Relaxed surfaces of Cu2BeGeS4 (I-4)

Miller indices refer to the conventional cell with roughly a = 5.2 Å, c = 10.2 Å. A slab's termination, or an adsorbate's site, needn't be the most stable one. Unless it was free, the lattice is the bulk crystal's, which may come from another functional.

A (101) slab (3 Be, 6 Cu, 3 Ge and 12 S atoms), relaxed in r2SCAN with the first 8 atoms held:
24
Lattice="5.2091 0 0 -2.6046 5.6818 0 0 0 27.3993" pbc="T T F"
Cu 2.605 3.294 11.7
S 1.216 1.549 12.203
Cu 0 5.538 12.857
S -1.357 3.83 13.539
Ge 0 2.1 14.014
S 3.993 0.305 14.616
Be 2.605 4.344 15.172
S 1.357 2.716 15.7
S 0.923 3.84 7.362
Cu 2.529 5.13 7.791
Cu 2.352 2.568 8.543
S 1.319 0.577 8.916
Ge 0.076 4.477 9.358
S -1.193 2.706 9.98
Be 0.01 1.047 10.579
S 1.367 5.109 11.084
Cu 2.572 0.881 16.34
S -1.414 4.821 16.818
Cu 0.05 3.194 17.548
S 3.904 1.437 18.083
Ge 2.611 5.346 18.707
Be 2.283 1.805 19.261
S 1.368 3.622 19.344
S 1.336 0.353 20.266

A (110) slab (6 Be, 12 Cu, 6 Ge and 24 S atoms), relaxed in r2SCAN:
48
Lattice="7.3668 0 0 0 10.0993 0 0 0 25.1902" pbc="T T F"
S 5.128 1.504 7.068
S 0.539 5.66 7.633
Cu 6.372 10.01 7.696
Ge 3.068 0.753 7.855
S 3.297 8.591 8.56
Be 5.584 2.764 8.728
S 0.132 3.912 8.807
S 3.822 3.902 8.891
Be 1.486 7.092 8.892
Cu 1.971 2.588 9.045
S 0.003 8.688 9.006
Cu 5.261 7.937 9.243
Cu 3.695 10.007 10.415
S 5.537 1.405 10.544
Ge 7.317 0.025 10.768
Cu 7.332 4.945 10.812
Ge 3.662 5.029 10.795
S 1.833 6.313 10.782
S 5.494 6.336 10.842
S 1.824 1.276 10.897
Cu 5.484 2.539 12.518
Be 5.514 7.562 12.55
S 7.272 8.743 12.538
S 3.805 8.807 12.519
Be 1.853 2.513 12.641
S 0.095 3.693 12.652
S 3.562 3.758 12.671
Cu 1.883 7.589 12.672
S 1.873 1.286 14.348
S 5.543 6.326 14.294
S 5.534 1.264 14.408
Ge 0.05 5.074 14.422
Cu 0.035 9.995 14.378
Ge 3.705 10.078 14.395
S 1.83 6.455 14.646
Cu 3.672 4.957 14.775
Cu 2.105 2.887 15.947
Cu 5.396 7.638 16.145
S 7.364 3.638 16.185
Be 5.88 2.042 16.299
S 3.544 8.952 16.299
S 7.235 8.962 16.383
Be 1.783 7.814 16.462
S 4.07 3.541 16.63
Ge 4.299 5.803 17.335
Cu 0.995 4.961 17.494
S 6.828 0.61 17.557
S 2.239 6.553 18.122

A (101) slab (6 Be, 12 Cu, 6 Ge and 24 S atoms), relaxed in r2SCAN with the first 18 atoms held:
48
Lattice="6.2503 0 0 -1.9089 9.4706 0 0 0 28.0287" pbc="T T F"
Cu 4.08 0.995 11.7
Cu 0 5.73 11.7
S 3.072 2.985 12.203
S -1.007 7.72 12.203
Cu 0.954 2.428 12.857
Cu 3.125 7.163 12.857
S -0.032 4.373 13.539
S 2.138 9.108 13.539
Ge 4.08 3.86 14.014
Ge 0 8.596 14.014
S 0.784 0.978 14.616
S 2.954 5.713 14.616
Be 5.034 0.558 15.172
Be 0.954 5.293 15.172
S 4.074 2.37 15.7
S -0.006 7.105 15.7
Cu 1.909 1.99 16.329
Cu 4.08 6.725 16.329
S 5.24 2.316 7.45
S 1.262 6.762 7.478
Cu 5.74 0.316 7.859
Cu -0.567 6.302 8.601
Cu 3.443 1.635 8.651
S 2.131 3.446 8.867
S 4.291 8.035 8.956
Ge 0.034 2.898 9.331
Ge 2.085 7.499 9.296
S 5.107 4.711 10.02
S 1.038 9.424 9.999
Be 3.078 4.317 10.496
Be -0.967 9.075 10.525
S -0.008 1.399 11.075
S 2.164 6.107 11.108
S 0.844 3.936 16.82
S 3.094 8.731 16.876
Cu 4.998 3.366 17.541
Cu 1.015 8.071 17.527
S 1.919 0.576 18.121
S 3.939 5.33 18.123
Ge 5.988 0.267 18.632
Ge 1.814 4.702 18.662
Be 2.897 1.91 19.282
S 0.622 6.552 19.281
Be 4.84 6.639 19.324
S 4.919 2.041 19.413
Cu 2.203 7.705 20.042
S 1.939 3.328 20.328
S 4.217 8.262 20.384

A (112) slab (4 Be, 8 Cu, 4 Ge and 16 S atoms), relaxed in r2SCAN with the first 16 atoms held:
32
Lattice="6.2503 0 0 0 7.3668 0 0 0 23.9262" pbc="T T F"
S 0.902 1.864 10.046
S 4.047 3.784 10.212
S 0.784 5.503 10.208
S 4.074 7.267 10.176
Cu 1.909 0 10.905
Cu 5.034 1.842 10.905
Ge 1.909 3.683 10.905
Be 5.034 5.525 10.905
S 4.981 5.547 13.022
S 1.877 0.1 13.188
S 4.863 1.819 13.184
S 1.903 3.583 13.152
Ge 5.989 0 13.88
Be 2.863 1.842 13.88
Cu 5.989 3.683 13.88
Cu 2.863 5.525 13.88
S 3.07 5.579 7.046
S 6.197 0.119 7.202
S 2.972 1.852 7.203
S 0.028 3.595 7.2
Cu 4.165 3.746 7.815
Cu 0.927 5.513 7.836
Ge 4.06 0.022 7.882
Be 0.943 1.886 7.886
S 2.856 1.825 15.974
S 5.821 3.725 16.233
S 2.654 5.336 16.204
S 5.971 7.199 16.153
Cu 0.684 1.851 16.295
Be 0.669 5.377 16.299
Cu 3.753 7.206 16.261
Ge 3.707 3.543 17.359

A (213) slab (6 Be, 12 Cu, 6 Ge and 24 S atoms), relaxed in r2SCAN with the first 18 atoms held:
48
Lattice="6.2503 0 0 2.1707 11.4439 0 0 0 25.4994" pbc="T T F"
Be 7.205 8.118 10.767
S 0.902 0.476 10.901
Cu 4.08 9.896 11.246
S 4.047 2.286 11.561
Cu 5.034 0.231 11.725
S 0.784 3.947 12.004
Ge 1.909 2.009 12.204
S 4.074 5.658 12.432
Be 5.034 3.787 12.682
S 7.152 7.589 12.817
Cu 1.909 5.566 13.161
S 4.047 9.399 13.477
Cu 5.034 7.344 13.64
S 7.034 11.06 13.919
Ge 1.909 9.122 14.119
S 1.903 1.328 14.348
Be 5.034 10.901 14.598
S 4.981 3.258 14.733
S 5.289 9.443 6.855
S 2.178 11.04 7.672
Cu 5.763 7.769 8.039
S 3.01 1.274 8.164
Cu 3.482 9.287 8.19
Ge 6.308 10.814 8.319
S 6.298 2.874 8.526
Be 0.973 1.09 8.822
S 3.08 4.811 8.901
Cu 4.218 2.873 9.257
Cu 1.002 4.443 9.727
S 6.205 6.53 9.704
S 2.939 8.252 10.078
Ge 4.002 6.247 10.261
S 6.254 10 10.493
Cu 5.978 1.203 15.195
S 1.849 4.967 15.349
Cu 2.906 2.915 15.655
S 4.851 6.674 15.875
Be 2.836 6.584 15.965
Ge 5.966 4.713 16.129
S 1.928 8.389 16.286
Cu 5.967 8.455 16.45
S 5.042 10.424 16.629
Cu 2.869 10.327 16.954
S 5.88 0.716 17.438
S 2.742 2.428 17.848
Be 0.74 2.36 17.866
S 6.019 4.126 18.185
Ge 3.678 0.398 18.416
